Relaxed structures from a DFT study of Te on Si's site at the 30° Shockley partial in Si (Fd-3m)

They can include metastable forms and reference structures, such as a clean host or a free molecule. Learned potentials proposed many of the starting structures, and made any amorphous part.

The defect in the perfect supercell (Si575Te), relaxed in r2SCAN:
576
Lattice="20.0042 -18.8602 0 20.0042 18.8602 0 0 0 15.3993" pbc="T T T"
Si 20.006 -16.503 0
Si 22.228 -15.718 0.001
Si 15.559 -13.359 0
Si 22.226 -13.361 0.001
Si 17.782 -12.574 0
Si 24.448 -12.577 0.002
Si 11.114 -10.216 -0.001
Si 17.781 -10.217 0
Si 24.446 -10.219 0.002
Si 13.336 -9.431 0
Si 20.004 -9.432 0.001
Si 26.669 -9.434 0.004
Si 13.336 -7.074 0
Si 20 -7.075 0.001
Si 26.64 -7.076 0.011
Si 8.892 -6.288 0
Si 15.558 -6.289 0.001
Si 22.222 -6.287 0.001
Si 28.848 -6.274 0.044
Si 8.892 -3.931 0
Si 15.558 -3.932 0.001
Si 22.223 -3.93 0.001
Si 28.881 -3.921 0.003
Si 35.574 -3.921 0.007
Si 4.448 -3.145 0
Si 11.114 -3.146 0.001
Si 17.781 -3.147 0.001
Si 24.445 -3.142 0.001
Si 31.091 -3.108 0.04
Si 4.447 -0.788 0
Si 11.114 -0.789 0.001
Si 17.782 -0.79 0.001
Si 24.446 -0.785 0
Si 31.11 -0.757 0.008
Si 37.791 -0.782 0.001
Si 0.005 0 0
Si 6.669 -0.003 0.001
Si 13.337 -0.004 0.001
Si 20.003 -0.002 0
Si 26.667 0.002 0
Si 33.342 0.003 0.002
Si 6.668 2.354 0.001
Si 13.337 2.353 0.001
Si 20.004 2.355 0
Si 26.67 2.359 -0.001
Si 33.341 2.361 0.001
Si 8.891 3.138 0.001
Si 15.56 3.136 0.001
Si 22.226 3.142 -0.001
Si 28.892 3.147 -0.001
Si 35.565 3.145 0
Si 8.889 5.493 0.003
Si 15.563 5.492 0.002
Si 22.227 5.5 -0.001
Si 28.894 5.503 -0.001
Si 11.113 6.275 0.003
Si 17.784 6.282 0
Si 24.449 6.287 -0.001
Si 31.117 6.287 -0.001
Si 11.109 8.632 0.007
Si 17.788 8.639 0.001
Si 24.451 8.644 -0.001
Si 13.345 9.368 0.014
Si 20.009 9.428 -0.001
Si 26.673 9.431 0
Si 20.014 11.785 0
Si 26.674 11.787 0
Si 15.621 12.586 0.011
Si 22.233 12.573 -0.001
Si 22.23 14.93 0
Si 17.792 15.72 0.001
Si 13.49 11.68 0.251
Si 18.894 -15.718 1.925
Si 18.893 -13.361 1.926
Si 25.561 -13.362 1.926
Si 14.448 -12.573 1.925
Si 21.115 -12.575 1.926
Si 14.448 -10.217 1.925
Si 21.113 -10.218 1.926
Si 27.779 -10.221 1.928
Si 10.003 -9.431 1.924
Si 16.67 -9.431 1.925
Si 23.334 -9.432 1.927
Si 10.004 -7.074 1.924
Si 16.669 -7.075 1.925
Si 23.321 -7.075 1.931
Si 29.997 -7.078 1.934
Si 12.225 -6.289 1.925
Si 18.89 -6.289 1.926
Si 25.537 -6.285 1.937
Si 5.559 -3.93 1.925
Si 12.226 -3.932 1.925
Si 18.892 -3.932 1.925
Si 25.552 -3.928 1.927
Si 32.231 -3.92 1.933
Si 7.781 -3.146 1.925
Si 14.447 -3.146 1.926
Si 21.113 -3.145 1.926
Si 27.773 -3.138 1.931
Si 34.456 -3.137 1.929
Si 1.115 -0.786 1.925
Si 7.781 -0.789 1.926
Si 14.448 -0.789 1.925
Si 21.113 -0.788 1.925
Si 27.777 -0.78 1.926
Si 34.454 -0.78 1.926
Si 3.338 -0.001 1.926
Si 10.003 -0.005 1.926
Si 16.67 -0.005 1.925
Si 23.335 0 1.926
Si 29.995 0.018 1.935
Si 36.678 0.001 1.925
Si 3.336 2.356 1.926
Si 10.003 2.352 1.927
Si 16.671 2.352 1.926
Si 23.337 2.357 1.924
Si 30.001 2.371 1.929
Si 36.675 2.358 1.925
Si 5.558 3.141 1.926
Si 12.226 3.137 1.926
Si 18.892 3.14 1.925
Si 25.559 3.144 1.924
Si 32.228 3.146 1.925
Si 12.226 5.493 1.929
Si 18.894 5.498 1.925
Si 25.56 5.501 1.924
Si 32.229 5.503 1.924
Si 7.779 6.283 1.927
Si 14.454 6.263 1.934
Si 21.116 6.286 1.924
Si 27.782 6.288 1.924
Si 14.46 8.619 1.943
Si 21.118 8.643 1.925
Si 27.784 8.645 1.924
Si 9.997 9.424 1.93
Si 16.675 9.426 1.924
Si 23.34 9.43 1.924
Si 16.697 11.784 1.942
Si 23.343 11.787 1.925
Si 18.918 12.574 1.932
Si 25.564 12.573 1.925
Si 18.9 14.932 1.927
Si 21.121 15.717 1.925
Si 32.211 -6.274 1.973
Si 20.006 -16.503 3.85
Si 15.559 -13.36 3.85
Si 11.113 -10.216 3.85
Si 13.336 -9.431 3.85
Si 13.335 -7.074 3.85
Si 8.894 -6.288 3.849
Si 15.557 -6.289 3.85
Si 8.893 -3.931 3.85
Si 28.892 -3.928 3.849
Si 17.781 -3.148 3.85
Si 17.781 -0.791 3.85
Si 31.115 -0.779 3.85
Si 37.789 -0.785 3.849
Si 0.003 -0.001 3.85
Si 20.002 -0.002 3.85
Si 33.339 0.002 3.85
Si 20.004 2.355 3.849
Si 26.67 2.36 3.85
Si 33.34 2.359 3.849
Si 22.226 3.143 3.849
Si 35.563 3.143 3.85
Si 22.228 5.5 3.849
Si 24.45 6.287 3.849
Si 31.117 6.288 3.85
Si 24.451 8.644 3.849
Si 26.673 9.431 3.849
Si 26.677 11.788 3.848
Si 15.563 12.576 3.85
Si 17.786 15.718 3.849
Si 22.228 -15.718 3.85
Si 22.227 -13.361 3.851
Si 17.781 -12.575 3.85
Si 24.45 -12.575 3.851
Si 17.78 -10.218 3.85
Si 24.447 -10.218 3.851
Si 20.002 -9.432 3.851
Si 26.669 -9.431 3.852
Si 19.996 -7.075 3.853
Si 26.663 -7.074 3.852
Si 22.216 -6.288 3.855
Si 28.886 -6.285 3.854
Si 15.558 -3.932 3.85
Si 22.222 -3.93 3.851
Si 35.568 -3.928 3.853
Si 4.449 -3.144 3.85
Si 11.115 -3.147 3.85
Si 24.444 -3.142 3.852
Si 31.112 -3.137 3.853
Si 4.448 -0.787 3.85
Si 11.115 -0.79 3.851
Si 24.445 -0.785 3.851
Si 6.671 -0.002 3.85
Si 13.337 -0.005 3.851
Si 26.667 0.002 3.851
Si 6.669 2.355 3.851
Si 13.338 2.352 3.851
Si 8.892 3.139 3.851
Si 15.562 3.131 3.854
Si 28.89 3.152 3.852
Si 8.891 5.497 3.851
Si 15.566 5.486 3.857
Si 28.892 5.507 3.851
Si 11.113 6.282 3.851
Si 17.784 6.283 3.851
Si 11.113 8.638 3.854
Si 17.786 8.641 3.851
Si 13.334 9.425 3.851
Si 20.008 9.428 3.85
Si 13.343 11.782 3.864
Si 20.02 11.785 3.856
Si 22.238 12.573 3.853
Si 22.232 14.93 3.85
Si 18.894 -15.718 5.775
Si 18.893 -13.361 5.775
Si 25.561 -13.362 5.775
Si 14.447 -12.574 5.774
Si 21.116 -12.575 5.775
Si 14.447 -10.217 5.775
Si 21.114 -10.218 5.775
Si 27.781 -10.218 5.775
Si 10.003 -9.43 5.774
Si 16.669 -9.432 5.775
Si 23.335 -9.431 5.775
Si 10.004 -7.074 5.775
Si 16.665 -7.075 5.775
Si 23.332 -7.074 5.775
Si 30.002 -7.075 5.774
Si 12.226 -6.289 5.775
Si 18.884 -6.289 5.776
Si 25.554 -6.285 5.775
Si 32.222 -6.283 5.773
Si 5.561 -3.93 5.775
Si 12.226 -3.932 5.775
Si 18.89 -3.932 5.775
Si 25.557 -3.928 5.774
Si 32.229 -3.925 5.773
Si 7.783 -3.145 5.775
Si 14.448 -3.147 5.775
Si 21.111 -3.144 5.775
Si 27.778 -3.141 5.774
Si 34.451 -3.14 5.773
Si 1.115 -0.787 5.774
Si 7.782 -0.788 5.775
Si 14.448 -0.791 5.775
Si 21.112 -0.787 5.775
Si 27.78 -0.784 5.774
Si 34.451 -0.784 5.773
Si 3.337 -0.002 5.775
Si 10.005 -0.003 5.775
Si 16.672 -0.01 5.776
Si 23.333 0.002 5.774
Si 30.001 0.005 5.773
Si 36.676 0 5.774
Si 16.674 2.345 5.775
Si 3.335 2.356 5.775
Si 10.003 2.354 5.775
Si 23.336 2.358 5.774
Si 30.003 2.362 5.773
Si 36.675 2.357 5.774
Si 5.558 3.141 5.775
Si 12.226 3.139 5.775
Si 18.893 3.139 5.775
Si 25.558 3.146 5.774
Si 32.227 3.145 5.774
Si 12.226 5.497 5.775
Si 18.895 5.497 5.774
Si 25.56 5.503 5.774
Si 32.228 5.501 5.774
Si 7.779 6.284 5.775
Si 14.449 6.28 5.775
Si 21.117 6.285 5.774
Si 27.781 6.293 5.774
Si 14.448 8.639 5.774
Si 21.119 8.642 5.774
Si 27.783 8.648 5.774
Si 9.998 9.429 5.775
Si 16.671 9.429 5.774
Si 23.342 9.43 5.774
Si 16.675 11.788 5.773
Si 23.351 11.787 5.774
Si 18.899 12.574 5.773
Si 25.57 12.573 5.774
Si 18.897 14.93 5.774
Si 21.12 15.716 5.774
Si 20.006 -16.503 7.699
Si 22.228 -15.718 7.7
Si 15.558 -13.36 7.699
Si 22.227 -13.361 7.7
Si 17.781 -12.575 7.699
Si 24.45 -12.575 7.7
Si 11.114 -10.216 7.699
Si 17.78 -10.218 7.7
Si 24.447 -10.218 7.7
Si 13.336 -9.431 7.7
Si 20.002 -9.432 7.7
Si 26.669 -9.431 7.699
Si 13.335 -7.074 7.701
Si 19.996 -7.075 7.698
Si 26.664 -7.073 7.698
Si 8.894 -6.288 7.7
Si 15.557 -6.289 7.701
Si 22.216 -6.288 7.696
Si 28.886 -6.285 7.694
Si 8.893 -3.931 7.7
Si 15.558 -3.932 7.701
Si 22.223 -3.931 7.699
Si 28.892 -3.928 7.699
Si 35.568 -3.927 7.694
Si 4.449 -3.144 7.699
Si 11.115 -3.146 7.7
Si 17.781 -3.148 7.701
Si 24.444 -3.142 7.697
Si 31.112 -3.137 7.693
Si 4.449 -0.787 7.699
Si 11.115 -0.79 7.7
Si 17.782 -0.792 7.701
Si 24.445 -0.785 7.697
Si 31.115 -0.779 7.696
Si 37.789 -0.785 7.698
Si 0.003 0 7.699
Si 6.67 -0.002 7.7
Si 13.337 -0.004 7.7
Si 20.003 -0.002 7.7
Si 26.667 0.003 7.696
Si 33.339 0.002 7.696
Si 6.669 2.355 7.7
Si 13.337 2.352 7.7
Si 20.004 2.355 7.7
Si 26.67 2.36 7.697
Si 33.34 2.36 7.698
Si 8.892 3.14 7.7
Si 15.562 3.133 7.697
Si 22.226 3.143 7.699
Si 35.563 3.143 7.699
Si 28.89 3.151 7.695
Si 8.891 5.497 7.7
Si 15.565 5.487 7.693
Si 22.228 5.5 7.699
Si 28.892 5.507 7.697
Si 11.113 6.281 7.7
Si 17.784 6.283 7.698
Si 24.449 6.287 7.699
Si 31.117 6.288 7.699
Si 11.113 8.639 7.696
Si 17.786 8.641 7.697
Si 24.451 8.644 7.699
Si 13.334 9.425 7.698
Si 20.008 9.428 7.697
Si 26.673 9.432 7.7
Si 13.343 11.782 7.683
Si 20.02 11.786 7.691
Si 26.677 11.788 7.701
Si 15.563 12.576 7.697
Si 22.238 12.573 7.695
Si 22.232 14.93 7.698
Si 17.786 15.718 7.698
Si 18.894 -15.718 9.624
Si 18.893 -13.361 9.624
Si 25.561 -13.362 9.625
Si 14.448 -12.573 9.624
Si 21.115 -12.575 9.625
Si 14.448 -10.216 9.625
Si 21.113 -10.218 9.625
Si 27.779 -10.22 9.622
Si 10.003 -9.431 9.624
Si 16.67 -9.431 9.625
Si 23.334 -9.432 9.624
Si 10.004 -7.074 9.625
Si 16.669 -7.075 9.625
Si 23.321 -7.075 9.619
Si 29.997 -7.078 9.614
Si 12.225 -6.289 9.626
Si 18.89 -6.289 9.625
Si 25.537 -6.284 9.612
Si 32.21 -6.273 9.574
Si 5.559 -3.93 9.625
Si 12.226 -3.932 9.626
Si 18.892 -3.933 9.625
Si 25.552 -3.927 9.621
Si 32.231 -3.919 9.613
Si 7.781 -3.146 9.625
Si 14.448 -3.146 9.626
Si 21.113 -3.145 9.624
Si 27.774 -3.137 9.617
Si 34.456 -3.137 9.617
Si 1.115 -0.786 9.623
Si 7.781 -0.789 9.625
Si 14.448 -0.789 9.625
Si 21.114 -0.788 9.624
Si 27.777 -0.779 9.621
Si 34.454 -0.78 9.62
Si 3.338 -0.001 9.624
Si 10.003 -0.005 9.625
Si 16.671 -0.005 9.625
Si 23.335 0 9.623
Si 29.995 0.018 9.612
Si 36.678 0.001 9.622
Si 3.336 2.356 9.624
Si 10.003 2.353 9.625
Si 16.671 2.352 9.624
Si 23.337 2.357 9.624
Si 30.001 2.371 9.618
Si 36.675 2.358 9.623
Si 5.558 3.141 9.625
Si 12.226 3.137 9.625
Si 18.893 3.14 9.624
Si 25.559 3.144 9.623
Si 32.228 3.146 9.622
Si 12.226 5.493 9.622
Si 18.894 5.498 9.623
Si 25.56 5.501 9.624
Si 32.229 5.503 9.624
Si 7.779 6.283 9.624
Si 14.454 6.263 9.617
Si 21.116 6.286 9.624
Si 27.782 6.288 9.624
Si 14.46 8.62 9.606
Si 21.118 8.643 9.623
Si 27.784 8.645 9.624
Si 9.997 9.424 9.619
Si 16.676 9.426 9.624
Si 23.34 9.43 9.624
Si 16.698 11.784 9.605
Si 23.343 11.787 9.623
Si 18.918 12.574 9.614
Si 25.565 12.573 9.624
Si 18.901 14.932 9.62
Si 21.122 15.717 9.623
Si 13.49 11.684 11.296
Si 20.006 -16.502 11.549
Si 22.228 -15.718 11.549
Si 15.559 -13.358 11.549
Si 22.226 -13.361 11.55
Si 17.782 -12.574 11.549
Si 24.449 -12.577 11.549
Si 11.114 -10.216 11.549
Si 17.781 -10.217 11.55
Si 24.446 -10.219 11.548
Si 13.336 -9.431 11.55
Si 26.669 -9.434 11.547
Si 26.64 -7.076 11.538
Si 8.892 -6.288 11.55
Si 22.222 -6.287 11.55
Si 28.849 -6.274 11.505
Si 8.892 -3.931 11.55
Si 22.223 -3.93 11.549
Si 28.882 -3.92 11.544
Si 35.574 -3.921 11.539
Si 4.447 -3.144 11.549
Si 24.445 -3.142 11.548
Si 31.091 -3.107 11.505
Si 4.447 -0.788 11.549
Si 17.781 -0.79 11.55
Si 24.446 -0.785 11.548
Si 31.11 -0.756 11.538
Si 37.792 -0.782 11.546
Si 0.005 0.001 11.549
Si 6.669 -0.003 11.549
Si 20.003 -0.002 11.549
Si 26.667 0.002 11.547
Si 33.342 0.004 11.544
Si 20.004 2.355 11.549
Si 26.67 2.359 11.548
Si 33.341 2.361 11.547
Si 15.56 3.136 11.55
Si 22.226 3.142 11.549
Si 28.892 3.147 11.548
Si 35.565 3.145 11.548
Si 8.888 5.494 11.549
Si 15.563 5.492 11.548
Si 22.227 5.5 11.549
Si 28.894 5.504 11.549
Si 11.113 6.277 11.548
Si 17.784 6.282 11.549
Si 24.449 6.287 11.549
Si 31.117 6.287 11.549
Si 11.109 8.633 11.542
Si 17.788 8.639 11.547
Si 24.451 8.644 11.549
Si 13.345 9.37 11.536
Si 20.009 9.429 11.549
Si 26.673 9.431 11.549
Si 20.014 11.785 11.546
Si 26.674 11.788 11.549
Si 15.622 12.587 11.535
Si 22.233 12.573 11.548
Si 22.23 14.93 11.549
Si 17.793 15.72 11.546
Si 20.004 -9.432 11.55
Si 13.336 -7.074 11.55
Si 20.001 -7.075 11.55
Si 15.558 -6.289 11.55
Si 15.558 -3.932 11.55
Si 11.114 -3.146 11.55
Si 17.781 -3.147 11.55
Si 11.114 -0.789 11.55
Si 13.337 -0.004 11.55
Si 6.668 2.354 11.55
Si 13.337 2.353 11.55
Si 8.891 3.138 11.55
Si 18.899 -15.712 13.474
Si 18.896 -13.356 13.475
Si 25.552 -13.372 13.475
Si 14.447 -12.574 13.474
Si 21.118 -12.572 13.475
Si 14.447 -10.217 13.474
Si 21.117 -10.216 13.475
Si 27.761 -10.239 13.475
Si 10.002 -9.431 13.474
Si 16.67 -9.432 13.475
Si 23.339 -9.43 13.475
Si 29.702 -7.176 13.475
Si 10.003 -7.074 13.475
Si 16.669 -7.075 13.475
Si 23.332 -7.072 13.475
Si 12.225 -6.289 13.475
Si 18.89 -6.289 13.475
Si 25.553 -6.283 13.475
Te 32.225 -6.292 13.473
Si 5.559 -3.93 13.474
Si 12.225 -3.932 13.475
Si 18.891 -3.932 13.475
Si 25.552 -3.927 13.474
Si 32.228 -3.625 13.472
Si 7.781 -3.145 13.475
Si 14.447 -3.146 13.475
Si 21.113 -3.145 13.475
Si 27.773 -3.137 13.473
Si 34.501 -3.11 13.473
Si 1.113 -0.788 13.474
Si 7.781 -0.788 13.475
Si 14.448 -0.789 13.475
Si 21.114 -0.787 13.474
Si 27.777 -0.78 13.473
Si 34.464 -0.759 13.473
Si 3.334 -0.005 13.474
Si 10.003 -0.003 13.475
Si 16.671 -0.005 13.475
Si 23.335 0 13.474
Si 29.999 0.005 13.473
Si 36.691 0.015 13.473
Si 3.331 2.352 13.475
Si 10.003 2.354 13.475
Si 16.671 2.352 13.475
Si 23.336 2.357 13.474
Si 30.003 2.362 13.473
Si 36.682 2.369 13.474
Si 5.553 3.134 13.475
Si 12.226 3.138 13.475
Si 18.893 3.14 13.474
Si 25.559 3.144 13.474
Si 32.228 3.143 13.473
Si 12.226 5.498 13.475
Si 18.894 5.497 13.474
Si 25.56 5.501 13.473
Si 32.229 5.501 13.474
Si 7.769 6.264 13.476
Si 14.451 6.274 13.475
Si 21.116 6.285 13.474
Si 27.782 6.288 13.474
Si 14.458 8.631 13.474
Si 21.119 8.643 13.473
Si 27.784 8.645 13.474
Si 9.983 9.372 13.475
Si 16.679 9.423 13.474
Si 23.341 9.43 13.473
Si 16.688 11.781 13.473
Si 23.343 11.787 13.473
Si 18.907 12.573 13.473
Si 25.565 12.573 13.474
Si 18.895 14.93 13.473
Si 21.119 15.715 13.474
